Relaxed structures from a DFT study of the etch step *InF2 + *O + HF(g) + HF(g) → *InF2-F + *O-H + HF(g) (HF splitting its H-F bond over InF2 and O, with a second HF as the proton's relay) on fluorinated bixbyite In2O3(111), with 3.4 bridging F per nm²

They can include metastable forms, forms that only their symmetry keeps from distorting, and reference structures, such as a clean host or a free molecule. Many lattices were held, and may come from another functional. Learned potentials proposed many of the starting structures, and made any amorphous part.

A slab (14 F, 2 H, 48 In and 66 O atoms), relaxed in r2SCAN+rVV10 with the first 43 atoms held:
130
Lattice="14.3236 0 0 -7.1618 12.4046 0 0 0 25" pbc="T T F"
F 4.151 0.143 6.001
F 12.12 3.526 6
F 5.206 8.733 6
F -0.077 6.39 6.285
F 1.662 9.144 6.285
F -1.592 9.274 6.285
O 3.451 6.006 6.653
O -3.689 6.41 6.653
O 0.23 12.391 6.653
O 8.844 3.03 6.839
O 5.36 3.228 6.839
O 7.274 6.145 6.839
O 10.521 0.148 6.889
O 2.026 3.216 6.889
O 8.93 9.039 6.889
In -1.907 5.341 7.19
In 3.485 8.084 7.189
In -1.586 11.382 7.19
In 3.672 1.929 7.34
In 7.034 1.99 7.258
In 10.812 2.217 7.339
In 9.079 5.097 7.258
In 5.366 5.315 7.258
In 6.993 8.256 7.339
In -0.003 8.269 7.433
In 1.715 5.209 7.535
In -3.512 8.311 7.536
In 1.789 11.287 7.535
In 0.351 2.24 7.654
In -5.401 10.977 7.654
In 5.042 11.591 7.654
O 1.878 0.639 7.798
O 12.827 1.309 7.797
O 6.772 10.455 7.797
O -0.246 4.362 8.107
O 3.502 10.012 8.106
O -3.265 10.432 8.107
O 5.278 0.785 8.201
O 11.001 4.179 8.202
O 5.2 7.438 8.201
O -1.668 7.31 8.318
O 1.661 7.307 8.317
O -0.001 10.191 8.318
O 7.305 2.253 9.333
O 5.413 4.942 9.344
O 8.717 5.223 9.329
O 10.543 1.852 9.535
O 7.444 8.221 9.541
O 3.48 2.344 9.566
O 1.937 4.869 9.733
O -3.913 8.287 9.709
O 1.965 11.657 9.709
O 5.262 11.64 9.826
O 0.293 2.011 9.856
O -5.563 11.158 9.852
In 2.055 0.888 10.206
In 5.415 1.295 10.211
In 12.524 1.347 10.152
In 10.496 4.057 10.215
In 5.55 7.058 10.218
In 6.88 10.185 10.164
In 0.003 4.136 10.336
In -3.58 10.326 10.307
In 3.575 10.341 10.315
In 7.157 4.151 10.355
In 8.751 1.214 10.476
In 1.772 6.929 10.489
In 8.894 6.989 10.481
In -2.061 7.389 10.481
In 0.27 10.497 10.477
In 3.8 4.204 10.552
O -0.305 6.24 10.797
O 1.899 9.036 10.779
O -1.603 9.531 10.792
O -1.925 3.398 10.943
O 5.18 9.031 10.954
O -3.271 12.373 10.95
O 6.858 0.055 11.141
O 10.832 5.937 11.144
O 3.757 6.383 11.178
O 5.602 3.058 11.389
O 8.879 3.343 11.392
O 6.988 6.037 11.398
O 12.608 0.923 12.258
O 7.179 10.508 12.308
O 1.726 1.047 12.437
O 9.107 0.853 12.477
O 9.021 7.487 12.488
O -3.887 10.179 12.505
O 3.622 10.675 12.512
O 0.266 3.945 12.553
O 3.363 3.997 12.624
O 1.474 7.028 12.781
O -1.866 7.622 12.84
O 0.375 10.228 12.823
In -0.332 6.034 13.011
In 2.111 9.116 12.985
In -1.751 9.673 12.991
In -1.726 3.06 13.118
In 5.364 9.43 13.127
In -3.678 12.277 13.088
In -0.016 0.033 13.168
In 7.322 0.016 13.343
In 10.834 0.188 13.445
In 3.5 6.095 13.366
In 10.653 6.352 13.351
In 8.977 2.973 13.482
In 5.361 3.27 13.459
In 7.304 6.326 13.483
In 8.741 9.31 13.472
In 1.827 3.021 13.676
O -2.02 5.062 13.777
O 3.788 8.167 13.786
O -1.789 11.602 13.78
O 7.081 2.135 13.923
O 8.965 5.067 13.909
O 5.485 5.31 13.922
O 10.88 2.253 14.032
O 6.923 8.342 14.047
O 3.949 1.75 14.071
F -0.257 1.863 14.285
F -5.515 11.419 14.331
F 5.493 11.489 14.328
F 2.078 5.073 14.62
F 1.942 11.894 14.643
F -4.12 8.154 14.657
H 4.062 1.565 15.041
F 1.818 2.504 15.648
H 2.904 2.003 16.359
F 3.772 1.605 16.627

A slab (14 F, 2 H, 48 In and 66 O atoms), relaxed in r2SCAN+rVV10 with the first 43 atoms held:
130
Lattice="14.3236 0 0 -7.1618 12.4046 0 0 0 25" pbc="T T F"
F 4.151 0.143 6.001
F 12.12 3.526 6
F 5.206 8.733 6
F -0.077 6.39 6.285
F 1.662 9.144 6.285
F -1.592 9.274 6.285
O 3.451 6.006 6.653
O -3.689 6.41 6.653
O 0.23 12.391 6.653
O 8.844 3.03 6.839
O 5.36 3.228 6.839
O 7.274 6.145 6.839
O 10.521 0.148 6.889
O 2.026 3.216 6.889
O 8.93 9.039 6.889
In -1.907 5.341 7.19
In 3.485 8.084 7.189
In -1.586 11.382 7.19
In 3.672 1.929 7.34
In 7.034 1.99 7.258
In 10.812 2.217 7.339
In 9.079 5.097 7.258
In 5.366 5.315 7.258
In 6.993 8.256 7.339
In -0.003 8.269 7.433
In 1.715 5.209 7.535
In -3.512 8.311 7.536
In 1.789 11.287 7.535
In 0.351 2.24 7.654
In -5.401 10.977 7.654
In 5.042 11.591 7.654
O 1.878 0.639 7.798
O 12.827 1.309 7.797
O 6.772 10.455 7.797
O -0.246 4.362 8.107
O 3.502 10.012 8.106
O -3.265 10.432 8.107
O 5.278 0.785 8.201
O 11.001 4.179 8.202
O 5.2 7.438 8.201
O -1.668 7.31 8.318
O 1.661 7.307 8.317
O -0.001 10.191 8.318
O 7.28 2.264 9.35
O 8.712 5.201 9.331
O 5.407 4.939 9.356
O 10.534 1.845 9.54
O 7.459 8.22 9.526
O 3.472 2.36 9.579
O 1.946 4.872 9.74
O -3.904 8.285 9.71
O 1.961 11.649 9.714
O 0.289 2.018 9.834
O -5.558 11.127 9.831
O 5.263 11.65 9.832
In 2.058 0.854 10.138
In 6.88 10.18 10.145
In 5.401 1.315 10.227
In 12.527 1.353 10.156
In 10.479 4.048 10.214
In 5.578 7.063 10.203
In -0.005 4.137 10.318
In -3.574 10.323 10.313
In 3.572 10.339 10.317
In 7.128 4.145 10.398
In 8.737 1.212 10.482
In 1.792 6.923 10.486
In 8.909 6.98 10.467
In -2.051 7.391 10.478
In 0.267 10.497 10.482
In 3.804 4.221 10.604
O -0.276 6.258 10.811
O 1.891 9.018 10.807
O -1.598 9.523 10.801
O -1.937 3.396 10.938
O 5.18 9.035 10.935
O -3.258 12.358 10.924
O 6.859 0.06 11.143
O 10.857 5.928 11.135
O 3.778 6.437 11.153
O 8.865 3.339 11.402
O 7.028 6.062 11.37
O 5.534 3.07 11.462
O 1.633 0.913 12.267
O 12.627 0.944 12.294
O 7.18 10.467 12.283
O 9.105 0.861 12.488
O 0.257 3.903 12.505
O 9.063 7.485 12.477
O -3.876 10.199 12.522
O 3.627 10.691 12.493
O 3.249 4.191 12.695
O -1.847 7.619 12.847
O 0.379 10.221 12.83
O 1.527 6.964 12.917
In -0.322 6.024 12.997
In 2.113 9.121 13.003
In -1.75 9.675 13.001
In -1.709 3.051 13.115
In 5.391 9.441 13.106
In -3.65 12.306 13.091
In 7.132 12.373 13.154
In 3.659 6.198 13.337
In -3.639 6.343 13.344
In 7.322 0.019 13.351
In 10.829 0.188 13.447
In 1.852 2.788 13.387
In 8.959 2.963 13.492
In 7.358 6.312 13.46
In 8.763 9.299 13.471
In 5.24 3.183 13.604
O -1.987 5.049 13.781
O 5.566 5.295 13.792
O 3.817 8.241 13.804
O -1.767 11.6 13.793
O 3.654 1.788 13.939
O 7.059 2.117 13.927
O 9.015 5.058 13.905
O 10.893 2.254 14.036
O 6.946 8.328 14.031
F -0.004 1.812 14.311
F -5.563 11.402 14.332
F 5.49 11.469 14.335
F 1.959 11.873 14.645
F -4.098 8.151 14.661
F 1.423 4.037 15.169
H 2.193 4.748 15.342
F 3.139 5.533 15.405
H 4.243 4.5 15.801
F 4.735 3.674 15.871

A slab (14 F, 2 H, 48 In and 66 O atoms), relaxed in r2SCAN+rVV10 with the first 43 atoms held:
130
Lattice="14.3236 0 0 -7.1618 12.4046 0 0 0 25" pbc="T T F"
F 4.151 0.143 6.001
F 12.12 3.526 6
F 5.206 8.733 6
F -0.077 6.39 6.285
F 1.662 9.144 6.285
F -1.592 9.274 6.285
O 3.451 6.006 6.653
O -3.689 6.41 6.653
O 0.23 12.391 6.653
O 8.844 3.03 6.839
O 5.36 3.228 6.839
O 7.274 6.145 6.839
O 10.521 0.148 6.889
O 2.026 3.216 6.889
O 8.93 9.039 6.889
In -1.907 5.341 7.19
In 3.485 8.084 7.189
In -1.586 11.382 7.19
In 3.672 1.929 7.34
In 7.034 1.99 7.258
In 10.812 2.217 7.339
In 9.079 5.097 7.258
In 5.366 5.315 7.258
In 6.993 8.256 7.339
In -0.003 8.269 7.433
In 1.715 5.209 7.535
In -3.512 8.311 7.536
In 1.789 11.287 7.535
In 0.351 2.24 7.654
In -5.401 10.977 7.654
In 5.042 11.591 7.654
O 1.878 0.639 7.798
O 12.827 1.309 7.797
O 6.772 10.455 7.797
O -0.246 4.362 8.107
O 3.502 10.012 8.106
O -3.265 10.432 8.107
O 5.278 0.785 8.201
O 11.001 4.179 8.202
O 5.2 7.438 8.201
O -1.668 7.31 8.318
O 1.661 7.307 8.317
O -0.001 10.191 8.318
O 7.304 2.254 9.333
O 5.413 4.942 9.345
O 8.717 5.223 9.329
O 10.543 1.852 9.535
O 7.444 8.221 9.542
O 3.48 2.344 9.566
O 1.937 4.869 9.734
O -3.914 8.287 9.709
O 1.965 11.657 9.708
O 5.261 11.639 9.826
O 0.294 2.011 9.857
O -5.563 11.158 9.852
In 2.055 0.888 10.206
In 5.414 1.294 10.211
In 12.524 1.347 10.152
In 10.496 4.057 10.215
In 5.55 7.057 10.218
In 6.88 10.185 10.164
In 0.002 4.136 10.336
In -3.581 10.327 10.308
In 3.575 10.341 10.314
In 7.156 4.151 10.356
In 8.75 1.214 10.476
In 1.772 6.929 10.489
In 8.895 6.989 10.482
In -2.061 7.39 10.481
In 0.27 10.496 10.476
In 3.8 4.203 10.552
O -0.307 6.24 10.796
O 1.899 9.036 10.778
O -1.604 9.532 10.793
O -1.925 3.398 10.944
O 5.179 9.031 10.953
O -3.272 12.374 10.952
O 6.857 0.055 11.14
O 10.832 5.937 11.144
O 3.757 6.383 11.179
O 5.601 3.058 11.39
O 8.879 3.344 11.391
O 6.988 6.036 11.398
O 12.608 0.922 12.257
O 7.178 10.508 12.308
O 1.725 1.048 12.439
O 9.107 0.853 12.476
O 9.022 7.487 12.489
O -3.888 10.182 12.507
O 3.621 10.674 12.51
O 0.265 3.945 12.551
O 3.364 3.995 12.624
O 1.474 7.03 12.779
O -1.866 7.623 12.841
O 0.373 10.228 12.823
In -0.332 6.035 13.009
In 2.11 9.116 12.984
In -1.753 9.674 12.992
In -1.727 3.06 13.119
In 5.363 9.428 13.126
In -3.679 12.279 13.092
In -0.017 0.032 13.169
In 7.323 0.015 13.341
In 10.834 0.187 13.443
In 3.501 6.095 13.366
In 10.655 6.351 13.35
In 8.978 2.973 13.481
In 5.359 3.268 13.46
In 7.306 6.325 13.482
In 8.741 9.311 13.473
In 1.826 3.022 13.671
O -2.018 5.062 13.779
O 3.787 8.167 13.786
O -1.789 11.604 13.779
O 7.082 2.135 13.919
O 8.966 5.067 13.91
O 5.486 5.309 13.924
O 10.88 2.252 14.032
O 6.923 8.341 14.047
O 3.946 1.753 14.081
F -0.264 1.861 14.285
F -5.519 11.419 14.332
F 5.489 11.485 14.326
F 2.077 5.079 14.617
F 1.942 11.892 14.641
F -4.121 8.157 14.658
H 4.048 1.553 15.05
F 1.803 2.521 15.645
H 2.845 1.934 16.358
F 3.69 1.493 16.63

A slab (13 F, 1 H, 48 In and 66 O atoms), relaxed in r2SCAN+rVV10 with the first 43 atoms held:
128
Lattice="14.3236 0 0 -7.1618 12.4046 0 0 0 25" pbc="T T F"
F 4.151 0.143 6.001
F 12.12 3.526 6
F 5.206 8.733 6
F -0.077 6.39 6.285
F 1.662 9.144 6.285
F -1.592 9.274 6.285
O 3.451 6.006 6.653
O -3.689 6.41 6.653
O 0.23 12.391 6.653
O 8.844 3.03 6.839
O 5.36 3.228 6.839
O 7.274 6.145 6.839
O 10.521 0.148 6.889
O 2.026 3.216 6.889
O 8.93 9.039 6.889
In -1.907 5.341 7.19
In 3.485 8.084 7.189
In -1.586 11.382 7.19
In 3.672 1.929 7.34
In 7.034 1.99 7.258
In 10.812 2.217 7.339
In 9.079 5.097 7.258
In 5.366 5.315 7.258
In 6.993 8.256 7.339
In -0.003 8.269 7.433
In 1.715 5.209 7.535
In -3.512 8.311 7.536
In 1.789 11.287 7.535
In 0.351 2.24 7.654
In -5.401 10.977 7.654
In 5.042 11.591 7.654
O 1.878 0.639 7.798
O 12.827 1.309 7.797
O 6.772 10.455 7.797
O -0.246 4.362 8.107
O 3.502 10.012 8.106
O -3.265 10.432 8.107
O 5.278 0.785 8.201
O 11.001 4.179 8.202
O 5.2 7.438 8.201
O -1.668 7.31 8.318
O 1.661 7.307 8.317
O -0.001 10.191 8.318
O 7.302 2.254 9.335
O 5.408 4.94 9.347
O 8.711 5.221 9.329
O 10.542 1.847 9.532
O 7.443 8.221 9.541
O 3.481 2.343 9.57
O 1.936 4.866 9.736
O -3.916 8.29 9.709
O 1.968 11.653 9.708
O 5.264 11.64 9.83
O 0.293 2.015 9.858
O -5.561 11.16 9.854
In 2.057 0.888 10.216
In 5.415 1.294 10.215
In 12.524 1.346 10.154
In 10.485 4.056 10.21
In 5.547 7.053 10.218
In 6.884 10.185 10.168
In -0.016 4.147 10.314
In -3.578 10.33 10.312
In 3.58 10.34 10.314
In 7.15 4.148 10.361
In 8.75 1.21 10.476
In 1.775 6.925 10.486
In 8.892 6.989 10.479
In -2.067 7.39 10.475
In 0.277 10.493 10.478
In 3.8 4.197 10.567
O -0.309 6.249 10.789
O 1.914 9.03 10.772
O -1.6 9.528 10.787
O -1.939 3.397 10.934
O 5.183 9.027 10.954
O -3.267 12.374 10.961
O 6.861 0.056 11.142
O 10.828 5.936 11.141
O 3.758 6.371 11.187
O 5.597 3.058 11.405
O 8.878 3.34 11.391
O 6.985 6.036 11.399
O 12.626 0.934 12.27
O 7.178 10.514 12.313
O 1.735 1.052 12.446
O 9.124 0.84 12.47
O 0.222 3.969 12.51
O 9.017 7.489 12.485
O -3.883 10.184 12.51
O 3.641 10.669 12.518
O 3.355 3.983 12.649
O 1.475 7.027 12.772
O -1.872 7.617 12.836
O 0.397 10.22 12.804
In -0.34 6.048 13.006
In 2.126 9.109 12.978
In -1.736 9.66 12.982
In -1.749 3.069 13.107
In 5.37 9.423 13.127
In -3.647 12.277 13.112
In 0 0.041 13.185
In 7.332 0.012 13.346
In 10.646 6.352 13.348
In 10.844 0.183 13.447
In 3.49 6.079 13.373
In 8.987 2.973 13.478
In 5.368 3.245 13.487
In 7.298 6.322 13.482
In 8.744 9.313 13.468
In 1.742 3.055 13.614
O -2.024 5.067 13.78
O 3.793 8.151 13.787
O -1.754 11.558 13.782
O 7.115 2.131 13.92
O 8.963 5.069 13.91
O 5.479 5.297 13.931
O 10.883 2.25 14.041
O 4.153 1.633 14.116
O 6.926 8.339 14.051
F -0.233 1.919 14.294
F -5.517 11.414 14.338
F 5.506 11.511 14.341
F 1.978 5.078 14.596
F 1.956 11.889 14.646
F -4.128 8.15 14.66
H 3.551 1.819 14.886
F 2.173 2.3 15.433
